Relaxed structures from a DFT study of benzotriazole adsorbed on bare C54-TiSi2(001)

They can include metastable forms and reference structures, such as a clean host or a free molecule. Learned potentials proposed many of the starting structures, and made any amorphous part.

A slab (6 C, 5 H, 3 N, 64 Si and 32 Ti atoms), relaxed in r2SCAN+rVV10 with the first 48 atoms held:
110
Lattice="12.5473 0 0 -1.763 12.492 0 0 0 27" pbc="T T F"
Si 4.962 0.254 5
Ti 2.242 0.781 5
Si 12.07 1.307 5
Si 9.447 1.816 5
Ti 6.727 2.342 5
Si 4.008 2.869 5
Si 1.384 3.377 5
Ti 11.212 3.904 5
Si 8.493 4.43 5
Si 5.869 4.939 5
Ti 3.15 5.465 5
Si 0.43 5.992 5
Si 10.354 6.5 5
Ti 7.635 7.027 5
Si 4.915 7.553 5
Si 2.292 8.062 5
Ti -0.428 8.588 5
Si 9.4 9.115 5
Si 6.776 9.623 5
Ti 4.057 10.15 5
Si 1.337 10.676 5
Si -1.286 11.184 5
Ti 8.542 11.711 5
Si 5.822 12.238 5
Ti 0 0 7.127
Si 9.828 0.527 7.127
Si 7.204 1.035 7.127
Ti 4.485 1.562 7.127
Si 1.765 2.088 7.127
Si 11.689 2.596 7.127
Ti 8.97 3.123 7.127
Si 6.25 3.65 7.127
Si 3.627 4.158 7.127
Ti 0.907 4.684 7.127
Si 10.735 5.211 7.127
Si 8.112 5.719 7.127
Ti 5.392 6.246 7.127
Si 2.673 6.773 7.127
Si 0.049 7.281 7.127
Ti 9.877 7.808 7.127
Si 7.157 8.334 7.127
Si 4.534 8.842 7.127
Ti 1.815 9.369 7.127
Si -0.905 9.896 7.127
Si 9.019 10.404 7.127
Ti 6.299 10.931 7.127
Si 3.58 11.457 7.127
Si 0.956 11.965 7.127
Ti 6.269 0.004 9.249
Si 8.055 2.052 9.245
Ti 2.69 3.121 9.249
Ti -0.867 6.247 9.246
Si 6.288 7.325 9.221
Ti 8.098 9.368 9.237
Si 3.536 0.579 9.291
Si 0.906 1.07 9.262
Ti 10.753 1.566 9.338
Si 5.431 2.564 9.317
Si -0.047 3.704 9.296
Si 9.892 4.198 9.296
Si 4.484 5.181 9.279
Si 1.855 5.667 9.297
Si 8.935 6.803 9.321
Ti 3.603 7.81 9.336
Si 0.908 8.299 9.264
Si 10.828 8.787 9.292
Si 5.358 9.942 9.288
Si 2.722 10.439 9.262
Ti 0.027 10.929 9.348
Si 9.884 11.421 9.258
Si 7.247 11.916 9.277
Ti 7.185 4.668 9.352
Si 6.689 6.212 11.284
Si 11.298 0.056 11.38
Ti 8.613 0.74 11.374
Si 5.913 1.223 11.45
Ti 0.374 2.386 11.395
Si 10.19 3.021 11.403
Si 7.677 3.154 11.442
Si 4.126 6.339 11.391
Ti 1.429 6.979 11.398
Si 8.478 8.168 11.438
Ti 5.783 8.612 11.389
Si 3.092 9.32 11.387
Si 0.562 9.418 11.392
Ti 10.397 10.099 11.385
Si 7.623 10.582 11.428
Si 4.991 11.284 11.445
Ti 2.217 11.768 11.39
Si -0.488 12.45 11.388
Si 3.138 1.924 11.462
Ti 4.99 3.885 11.492
Si 2.286 4.313 11.465
Si -0.499 5.025 11.459
Ti 9.296 5.499 11.534
Si 11.193 7.419 11.464
N 7.418 3.855 13.144
N 7.959 5.149 13.195
N 5.969 3.99 13.549
H 5.762 3.158 14.096
C 7.186 5.853 14.114
C 5.98 5.181 14.346
H 8.325 7.64 14.497
C 7.398 7.11 14.668
C 4.969 5.714 15.111
H 4.03 5.191 15.244
C 6.381 7.654 15.457
C 5.191 6.972 15.683
H 6.53 8.629 15.905
H 4.422 7.419 16.3

A slab (6 C, 5 H, 3 N, 64 Si and 32 Ti atoms), relaxed in r2SCAN+rVV10 with the first 48 atoms held:
110
Lattice="12.5473 0 0 -1.763 12.492 0 0 0 27" pbc="T T F"
Si 4.962 0.254 5
Ti 2.242 0.781 5
Si 12.07 1.307 5
Si 9.447 1.816 5
Ti 6.727 2.342 5
Si 4.008 2.869 5
Si 1.384 3.377 5
Ti 11.212 3.904 5
Si 8.493 4.43 5
Si 5.869 4.939 5
Ti 3.15 5.465 5
Si 0.43 5.992 5
Si 10.354 6.5 5
Ti 7.635 7.027 5
Si 4.915 7.553 5
Si 2.292 8.062 5
Ti -0.428 8.588 5
Si 9.4 9.115 5
Si 6.776 9.623 5
Ti 4.057 10.15 5
Si 1.337 10.676 5
Si -1.286 11.184 5
Ti 8.542 11.711 5
Si 5.822 12.238 5
Ti 0 0 7.127
Si 9.828 0.527 7.127
Si 7.204 1.035 7.127
Ti 4.485 1.562 7.127
Si 1.765 2.088 7.127
Si 11.689 2.596 7.127
Ti 8.97 3.123 7.127
Si 6.25 3.65 7.127
Si 3.627 4.158 7.127
Ti 0.907 4.684 7.127
Si 10.735 5.211 7.127
Si 8.112 5.719 7.127
Ti 5.392 6.246 7.127
Si 2.673 6.773 7.127
Si 0.049 7.281 7.127
Ti 9.877 7.808 7.127
Si 7.157 8.334 7.127
Si 4.534 8.842 7.127
Ti 1.815 9.369 7.127
Si -0.905 9.896 7.127
Si 9.019 10.404 7.127
Ti 6.299 10.931 7.127
Si 3.58 11.457 7.127
Si 0.956 11.965 7.127
Si 8.057 2.047 9.247
Ti 2.687 3.126 9.249
Ti -0.877 6.248 9.248
Si 6.29 7.331 9.223
Ti 8.098 9.367 9.242
Ti 6.268 0.007 9.258
Si 3.541 0.582 9.295
Si 0.912 1.07 9.261
Ti 10.758 1.558 9.324
Si 5.429 2.58 9.326
Si -0.041 3.7 9.293
Si 9.901 4.183 9.291
Si 4.472 5.203 9.289
Si 1.851 5.671 9.296
Si 8.932 6.803 9.321
Ti 3.591 7.821 9.307
Si 0.898 8.301 9.264
Si 10.823 8.793 9.292
Si 5.354 9.934 9.291
Si 2.723 10.436 9.263
Si 9.875 11.425 9.259
Si 7.247 11.912 9.28
Ti 7.19 4.667 9.354
Ti 0.027 10.931 9.35
Si 6.615 6.182 11.277
Si 11.293 0.078 11.378
Ti 8.598 0.728 11.378
Si 5.888 1.265 11.447
Ti 0.396 2.39 11.398
Si 10.217 2.98 11.399
Si -0.492 5.021 11.447
Si 4.107 6.426 11.384
Ti 1.412 6.978 11.397
Ti 5.772 8.598 11.403
Si 3.093 9.296 11.383
Si 0.555 9.419 11.396
Ti 10.392 10.112 11.392
Si 7.627 10.567 11.438
Si 4.979 11.255 11.431
Ti 2.224 11.762 11.395
Si -0.486 12.449 11.386
Si 3.195 1.922 11.459
Si 7.72 3.155 11.454
Ti 5.017 3.951 11.527
Si 2.289 4.327 11.453
Ti 9.332 5.48 11.5
Si 11.178 7.433 11.464
Si 8.51 8.173 11.457
N 7.463 3.836 13.16
N 6.201 4.448 13.225
N 8.459 4.907 13.546
H 9.172 4.424 14.087
C 6.317 5.48 14.144
C 7.666 5.785 14.357
H 4.28 6.039 14.564
C 5.326 6.268 14.719
C 8.072 6.856 15.118
H 9.121 7.1 15.233
C 5.729 7.345 15.512
C 7.074 7.636 15.715
H 4.974 7.966 15.978
H 7.355 8.48 16.331

A slab (6 C, 5 H, 3 N, 64 Si and 32 Ti atoms), relaxed in r2SCAN+rVV10 with the first 48 atoms held:
110
Lattice="12.5473 0 0 -1.763 12.492 0 0 0 27" pbc="T T F"
Si 4.962 0.254 5
Ti 2.242 0.781 5
Si 12.07 1.307 5
Si 9.447 1.816 5
Ti 6.727 2.342 5
Si 4.008 2.869 5
Si 1.384 3.377 5
Ti 11.212 3.904 5
Si 8.493 4.43 5
Si 5.869 4.939 5
Ti 3.15 5.465 5
Si 0.43 5.992 5
Si 10.354 6.5 5
Ti 7.635 7.027 5
Si 4.915 7.553 5
Si 2.292 8.062 5
Ti -0.428 8.588 5
Si 9.4 9.115 5
Si 6.776 9.623 5
Ti 4.057 10.15 5
Si 1.337 10.676 5
Si -1.286 11.184 5
Ti 8.542 11.711 5
Si 5.822 12.238 5
Ti 0 0 7.127
Si 9.828 0.527 7.127
Si 7.204 1.035 7.127
Ti 4.485 1.562 7.127
Si 1.765 2.088 7.127
Si 11.689 2.596 7.127
Ti 8.97 3.123 7.127
Si 6.25 3.65 7.127
Si 3.627 4.158 7.127
Ti 0.907 4.684 7.127
Si 10.735 5.211 7.127
Si 8.112 5.719 7.127
Ti 5.392 6.246 7.127
Si 2.673 6.773 7.127
Si 0.049 7.281 7.127
Ti 9.877 7.808 7.127
Si 7.157 8.334 7.127
Si 4.534 8.842 7.127
Ti 1.815 9.369 7.127
Si -0.905 9.896 7.127
Si 9.019 10.404 7.127
Ti 6.299 10.931 7.127
Si 3.58 11.457 7.127
Si 0.956 11.965 7.127
Si 3.568 0.518 9.232
Si 1.826 5.732 9.239
Ti 4.525 12.479 9.243
Si 0.904 1.058 9.279
Ti 10.751 1.562 9.334
Si 8.056 2.066 9.27
Si 5.434 2.543 9.307
Ti 2.685 3.135 9.344
Si -0.052 3.696 9.305
Si 9.884 4.184 9.27
Ti 7.193 4.678 9.324
Si 4.49 5.179 9.285
Ti 11.661 6.252 9.254
Si 8.93 6.815 9.296
Si 6.322 7.294 9.272
Ti 3.609 7.803 9.327
Si 0.88 8.341 9.251
Si 10.811 8.813 9.295
Ti 8.087 9.367 9.25
Si 5.368 9.922 9.299
Si 2.747 10.412 9.253
Ti 0.021 10.932 9.313
Si 9.856 11.435 9.267
Si 7.248 11.918 9.3
Si 3.253 1.733 11.346
Si 11.304 0.105 11.395
Ti 8.574 0.745 11.404
Si 5.811 1.181 11.42
Si 10.248 3.052 11.396
Si 7.686 3.209 11.39
Si 2.166 4.573 11.43
Si -0.39 5.049 11.439
Ti 9.367 5.507 11.406
Si 6.615 6.106 11.394
Si 4.064 6.299 11.404
Ti 1.404 7.048 11.357
Si 11.22 7.485 11.429
Ti 5.785 8.593 11.408
Si 3.099 9.274 11.374
Si 0.553 9.503 11.373
Ti 10.392 10.129 11.409
Si 4.961 11.255 11.434
Ti 2.235 11.733 11.371
Si -0.457 12.399 11.393
Ti 0.403 2.356 11.454
Ti 4.949 3.825 11.48
Si 8.521 8.176 11.461
Si 7.66 10.558 11.469
N 3.521 2.948 13.023
N 2.386 3.811 13.11
N 1.255 2.874 13.509
H 0.616 3.454 14.049
C 3.316 2.01 14.062
C 1.948 1.928 14.336
H 5.267 1.196 14.458
C 4.206 1.133 14.66
C 1.426 0.982 15.189
H 0.359 0.911 15.366
C 3.685 0.175 15.538
C 2.324 0.101 15.8
H 2.6 11.976 16.024
H 0.185 11.844 16.486

A slab (6 C, 5 H, 3 N, 64 Si and 32 Ti atoms), relaxed in rev-vdW-DF2 with the first 48 atoms held:
110
Lattice="12.6175 0 0 -1.7729 12.5619 0 0 0 27.1512" pbc="T T F"
Si 4.99 0.255 5.028
Ti 2.255 0.785 5.028
Si 12.138 1.314 5.028
Si 9.5 1.826 5.028
Ti 6.765 2.355 5.028
Si 4.03 2.885 5.028
Si 1.392 3.396 5.028
Ti 11.275 3.926 5.028
Si 8.541 4.455 5.028
Si 5.902 4.967 5.028
Ti 3.168 5.496 5.028
Si 0.432 6.026 5.028
Si 10.412 6.536 5.028
Ti 7.678 7.066 5.028
Si 4.942 7.595 5.028
Si 2.305 8.107 5.028
Ti -0.43 8.636 5.028
Si 9.453 9.166 5.028
Si 6.814 9.677 5.028
Ti 4.08 10.207 5.028
Si 1.344 10.736 5.028
Si -1.293 11.247 5.028
Ti 8.59 11.777 5.028
Si 5.855 12.306 5.028
Ti 0 0 7.167
Si 9.883 0.53 7.167
Si 7.244 1.041 7.167
Ti 4.51 1.571 7.167
Si 1.775 2.1 7.167
Si 11.755 2.611 7.167
Ti 9.02 3.141 7.167
Si 6.285 3.67 7.167
Si 3.647 4.181 7.167
Ti 0.912 4.71 7.167
Si 10.795 5.24 7.167
Si 8.157 5.751 7.167
Ti 5.422 6.281 7.167
Si 2.688 6.811 7.167
Si 0.049 7.322 7.167
Ti 9.932 7.852 7.167
Si 7.197 8.381 7.167
Si 4.559 8.892 7.167
Ti 1.825 9.421 7.167
Si -0.91 9.951 7.167
Si 9.069 10.462 7.167
Ti 6.334 10.992 7.167
Si 3.6 11.521 7.167
Si 0.961 12.032 7.167
Ti 6.305 0.003 9.303
Si 3.565 0.579 9.34
Si 0.91 1.068 9.314
Si 8.111 2.059 9.288
Ti 2.704 3.139 9.302
Si -0.04 3.719 9.344
Si 4.511 5.219 9.335
Si 1.858 5.702 9.345
Ti -0.869 6.28 9.3
Si 6.318 7.363 9.272
Si 0.916 8.353 9.317
Si 10.881 8.839 9.342
Ti 8.144 9.42 9.292
Si 5.394 9.994 9.336
Si 2.733 10.491 9.315
Si 9.946 11.489 9.311
Si 7.283 11.982 9.325
Ti 10.815 1.573 9.382
Si 5.45 2.583 9.367
Si 9.944 4.212 9.353
Ti 7.226 4.692 9.4
Si 8.997 6.837 9.372
Ti 3.622 7.855 9.378
Ti 0.028 10.99 9.391
Si 6.72 6.234 11.344
Si 11.356 0.075 11.445
Ti 8.653 0.745 11.423
Ti 0.389 2.391 11.448
Ti 5.823 8.657 11.44
Ti 10.445 10.16 11.439
Ti 2.241 11.829 11.443
Si 5.935 1.249 11.509
Si 3.182 1.926 11.523
Si 10.252 3.012 11.474
Si 7.717 3.175 11.496
Ti 5.018 3.92 11.545
Si 2.286 4.355 11.524
Si -0.484 5.029 11.516
Si 4.132 6.4 11.461
Ti 1.424 7.025 11.451
Si 11.236 7.469 11.525
Si 8.53 8.199 11.502
Si 3.116 9.35 11.453
Si 0.556 9.493 11.459
Si 7.66 10.653 11.493
Si 5.026 11.332 11.507
Si -0.48 12.498 11.455
Ti 9.349 5.518 11.589
N 7.474 3.873 13.214
N 8.03 5.165 13.265
N 6.014 4.026 13.609
H 5.795 3.19 14.164
C 7.252 5.886 14.174
C 6.032 5.225 14.402
H 8.416 7.673 14.557
C 7.474 7.151 14.725
C 5.017 5.778 15.158
H 4.064 5.263 15.288
C 6.454 7.713 15.505
C 5.25 7.041 15.726
H 6.61 8.696 15.951
H 4.475 7.504 16.338

A slab (6 C, 5 H, 3 N, 64 Si and 32 Ti atoms), relaxed in vdW-DF2 with the first 48 atoms held:
110
Lattice="12.8861 0 0 -1.8106 12.8293 0 0 0 27.729" pbc="T T F"
Si 5.096 0.261 5.135
Ti 2.303 0.802 5.135
Si 12.396 1.342 5.135
Si 9.702 1.865 5.135
Ti 6.909 2.405 5.135
Si 4.116 2.946 5.135
Si 1.421 3.468 5.135
Ti 11.515 4.009 5.135
Si 8.722 4.55 5.135
Si 6.028 5.072 5.135
Ti 3.235 5.613 5.135
Si 0.442 6.154 5.135
Si 10.634 6.676 5.135
Ti 7.841 7.217 5.135
Si 5.048 7.757 5.135
Si 2.354 8.28 5.135
Ti -0.44 8.82 5.135
Si 9.654 9.361 5.135
Si 6.959 9.883 5.135
Ti 4.166 10.424 5.135
Si 1.373 10.964 5.135
Si -1.321 11.486 5.135
Ti 8.773 12.027 5.135
Si 5.979 12.568 5.135
Ti 0 0 7.319
Si 10.093 0.541 7.319
Si 7.399 1.063 7.319
Ti 4.606 1.604 7.319
Si 1.813 2.144 7.319
Si 12.005 2.666 7.319
Ti 9.212 3.207 7.319
Si 6.419 3.749 7.319
Si 3.725 4.27 7.319
Ti 0.931 4.811 7.319
Si 11.025 5.352 7.319
Si 8.331 5.873 7.319
Ti 5.538 6.415 7.319
Si 2.745 6.956 7.319
Si 0.05 7.478 7.319
Ti 10.144 8.019 7.319
Si 7.35 8.559 7.319
Si 4.656 9.081 7.319
Ti 1.864 9.622 7.319
Si -0.929 10.163 7.319
Si 9.262 10.685 7.319
Ti 6.469 11.226 7.319
Si 3.677 11.766 7.319
Si 0.982 12.288 7.319
Si 3.77 0.494 9.448
Si 0.881 1.139 9.443
Si 8.298 2.143 9.426
Si 6.313 7.524 9.437
Si 0.958 8.544 9.43
Ti 6.466 0.017 9.532
Si -0.088 3.847 9.502
Ti 7.367 4.803 9.53
Si 1.906 5.806 9.456
Si 9.361 6.864 9.521
Si 10.945 9.133 9.484
Si 5.468 10.175 9.52
Si 2.789 10.644 9.523
Si 10.119 11.826 9.505
Si 7.509 12.228 9.53
Ti 11.094 1.579 9.552
Si 5.488 2.698 9.577
Ti 2.754 3.185 9.575
Si 10.192 4.21 9.56
Si 4.609 5.387 9.594
Ti -0.887 6.441 9.577
Ti 3.627 8.051 9.568
Ti 8.282 9.578 9.582
Ti 0.004 11.247 9.561
Si 7.739 6.987 11.244
Si 2.26 0.536 11.454
Ti 8.597 0.769 11.524
Ti 1.4 7.177 11.549
Si -0.347 9.124 11.463
Ti 0.499 2.536 11.611
Ti 5.943 8.823 11.638
Ti 10.372 10.427 11.613
Ti 2.688 12.132 11.632
Si 5.96 1.555 11.709
Si 10.323 2.849 11.668
Si 7.744 3.27 11.651
Si 2.281 4.76 11.662
Si 4.28 6.661 11.705
Si 5.172 11.276 11.716
Si 12.577 0.112 11.77
Ti 5.082 4.098 11.805
Si -0.259 5 11.769
Si 2.285 9.602 11.769
Si 7.604 11.132 11.835
Ti 9.728 5.424 11.852
Si 3 2.685 12.52
Si 11.712 7.025 12.506
Si 8.408 9.026 12.493
N 7.684 3.972 13.407
N 8.499 5.107 13.593
N 6.236 4.361 13.872
H 5.948 3.57 14.451
C 7.855 5.91 14.539
C 6.506 5.526 14.697
H 9.395 7.298 15.145
C 8.358 7.01 15.246
C 5.629 6.229 15.509
H 4.59 5.939 15.594
C 7.484 7.704 16.095
C 6.139 7.33 16.223
H 7.856 8.554 16.653
H 5.483 7.891 16.875

A slab (6 C, 5 H, 3 N, 64 Si and 32 Ti atoms), relaxed in optB88-vdW with the first 48 atoms held:
110
Lattice="12.6778 0 0 -1.7814 12.6219 0 0 0 27.2808" pbc="T T F"
Si 5.014 0.257 5.052
Ti 2.265 0.789 5.052
Si 12.195 1.321 5.052
Si 9.545 1.835 5.052
Ti 6.797 2.366 5.052
Si 4.05 2.899 5.052
Si 1.398 3.412 5.052
Ti 11.329 3.945 5.052
Si 8.581 4.476 5.052
Si 5.93 4.99 5.052
Ti 3.183 5.522 5.052
Si 0.434 6.054 5.052
Si 10.462 6.568 5.052
Ti 7.714 7.1 5.052
Si 4.966 7.632 5.052
Si 2.316 8.146 5.052
Ti -0.433 8.677 5.052
Si 9.498 9.21 5.052
Si 6.847 9.723 5.052
Ti 4.099 10.256 5.052
Si 1.351 10.787 5.052
Si -1.299 11.3 5.052
Ti 8.631 11.833 5.052
Si 5.883 12.365 5.052
Ti 0 0 7.201
Si 9.93 0.532 7.201
Si 7.279 1.046 7.201
Ti 4.532 1.578 7.201
Si 1.783 2.11 7.201
Si 11.811 2.623 7.201
Ti 9.063 3.156 7.201
Si 6.315 3.688 7.201
Si 3.665 4.201 7.201
Ti 0.916 4.733 7.201
Si 10.847 5.265 7.201
Si 8.196 5.779 7.201
Ti 5.448 6.311 7.201
Si 2.701 6.843 7.201
Si 0.049 7.357 7.201
Ti 9.98 7.889 7.201
Si 7.231 8.421 7.201
Si 4.581 8.934 7.201
Ti 1.834 9.466 7.201
Si -0.914 9.999 7.201
Si 9.113 10.512 7.201
Ti 6.364 11.045 7.201
Si 3.617 11.576 7.201
Si 0.966 12.089 7.201
Ti 6.335 0.006 9.337
Si 8.153 2.069 9.324
Ti 2.716 3.154 9.335
Ti -0.873 6.31 9.334
Si 6.343 7.401 9.305
Ti 8.183 9.464 9.326
Si 3.582 0.592 9.38
Si 0.909 1.076 9.355
Ti 10.868 1.579 9.433
Si 5.478 2.589 9.413
Si -0.045 3.748 9.387
Si 9.989 4.237 9.393
Ti 7.26 4.714 9.445
Si 4.537 5.239 9.374
Si 1.867 5.718 9.388
Si 9.039 6.875 9.419
Ti 3.639 7.894 9.43
Si 0.925 8.391 9.359
Si 10.934 8.871 9.382
Si 5.419 10.051 9.378
Si 2.74 10.546 9.356
Ti 0.029 11.042 9.446
Si 9.999 11.54 9.351
Si 7.32 12.031 9.365
Si 6.74 6.283 11.379
Si 11.425 0.041 11.5
Ti 8.713 0.75 11.453
Ti 0.375 2.411 11.48
Si 10.29 3.049 11.515
Si 4.157 6.403 11.504
Ti 1.445 7.051 11.482
Ti 5.837 8.701 11.471
Si 3.124 9.432 11.507
Si 0.573 9.51 11.514
Ti 10.507 10.196 11.469
Si 7.689 10.688 11.55
Ti 2.245 11.9 11.474
Si -0.488 12.59 11.508
Si 5.984 1.234 11.568
Si 3.185 1.963 11.59
Si 7.759 3.175 11.551
Ti 5.053 3.936 11.586
Si 2.309 4.33 11.599
Si -0.494 5.088 11.586
Ti 9.381 5.541 11.637
Si 11.294 7.463 11.597
Si 8.564 8.261 11.56
Si 5.054 11.414 11.569
N 7.525 3.879 13.269
N 8.098 5.167 13.332
N 6.053 4.053 13.658
H 5.829 3.225 14.219
C 7.321 5.896 14.233
C 6.087 5.257 14.447
H 8.509 7.659 14.629
C 7.558 7.156 14.785
C 5.072 5.833 15.185
H 4.11 5.339 15.302
C 6.538 7.741 15.547
C 5.318 7.095 15.75
H 6.706 8.721 15.989
H 4.544 7.574 16.345

The free adsorbate (6 C, 5 H and 3 N atoms), relaxed in optB88-vdW:
14
pbc="F F F"
C -1.79 0.558 0.069
C -1.57 -0.838 0.031
C -0.294 -1.379 -0.022
C 0.766 -0.466 -0.035
N 2.124 -0.578 -0.08
N 2.717 0.659 -0.071
N 1.787 1.561 -0.022
C 0.559 0.929 0.003
C -0.737 1.458 0.056
H -2.812 0.926 0.11
H -2.428 -1.505 0.044
H -0.134 -2.454 -0.051
H 2.709 -1.403 -0.117
H -0.896 2.532 0.085

A slab (64 Si and 32 Ti atoms), relaxed in vdW-DF2 with the first 48 atoms held:
96
Lattice="12.8861 0 0 -1.8106 12.8293 0 0 0 27.729" pbc="T T F"
Si 5.096 0.261 5.135
Ti 2.303 0.802 5.135
Si 12.396 1.342 5.135
Si 9.702 1.865 5.135
Ti 6.909 2.405 5.135
Si 4.116 2.946 5.135
Si 1.421 3.468 5.135
Ti 11.515 4.009 5.135
Si 8.722 4.55 5.135
Si 6.028 5.072 5.135
Ti 3.235 5.613 5.135
Si 0.442 6.154 5.135
Si 10.634 6.676 5.135
Ti 7.841 7.217 5.135
Si 5.048 7.757 5.135
Si 2.354 8.28 5.135
Ti -0.44 8.82 5.135
Si 9.654 9.361 5.135
Si 6.959 9.883 5.135
Ti 4.166 10.424 5.135
Si 1.373 10.964 5.135
Si -1.321 11.486 5.135
Ti 8.773 12.027 5.135
Si 5.979 12.568 5.135
Ti 0 0 7.319
Si 10.093 0.541 7.319
Si 7.399 1.063 7.319
Ti 4.606 1.604 7.319
Si 1.813 2.144 7.319
Si 12.005 2.666 7.319
Ti 9.212 3.207 7.319
Si 6.419 3.749 7.319
Si 3.725 4.27 7.319
Ti 0.931 4.811 7.319
Si 11.025 5.352 7.319
Si 8.331 5.873 7.319
Ti 5.538 6.415 7.319
Si 2.745 6.956 7.319
Si 0.05 7.478 7.319
Ti 10.144 8.019 7.319
Si 7.35 8.559 7.319
Si 4.656 9.081 7.319
Ti 1.864 9.622 7.319
Si -0.929 10.163 7.319
Si 9.262 10.685 7.319
Ti 6.469 11.226 7.319
Si 3.677 11.766 7.319
Si 0.982 12.288 7.319
Si 0.863 1.153 9.44
Si 3.758 0.503 9.453
Si 8.287 2.187 9.48
Si 5.479 2.661 9.54
Si -0.066 3.847 9.491
Si 10.188 4.175 9.515
Ti 7.367 4.822 9.502
Si 1.888 5.83 9.466
Si 9.336 6.914 9.495
Si 6.358 7.471 9.48
Si 0.991 8.548 9.453
Si 10.961 9.129 9.48
Si 5.527 10.162 9.472
Ti -0.025 11.269 9.543
Si 10.078 11.82 9.514
Ti 4.651 12.823 9.527
Ti 11.077 1.57 9.578
Ti 2.759 3.192 9.58
Si 4.617 5.378 9.555
Ti -0.911 6.447 9.571
Ti 3.673 8.028 9.578
Ti 8.295 9.575 9.613
Si 2.733 10.653 9.556
Si 7.489 12.218 9.552
Si 7.826 7.048 11.343
Si -0.328 9.133 11.419
Si 2.142 0.486 11.467
Ti 8.531 0.756 11.536
Ti 0.416 2.551 11.604
Si 7.732 3.351 11.621
Ti 9.829 5.487 11.63
Ti 1.479 7.236 11.583
Ti 5.922 8.813 11.624
Ti 10.365 10.399 11.625
Si 5.089 11.202 11.643
Ti 2.633 12.19 11.632
Si 5.956 1.534 11.688
Si 10.216 2.856 11.726
Ti 4.974 3.969 11.678
Si 2.308 4.787 11.656
Si 4.417 6.553 11.712
Si 12.476 0.11 11.758
Si -0.178 5.069 11.761
Si 2.938 9.576 11.755
Si 7.546 11.135 11.873
Si 2.893 2.638 12.512
Si 11.766 7.077 12.501
Si 8.368 9.079 12.62
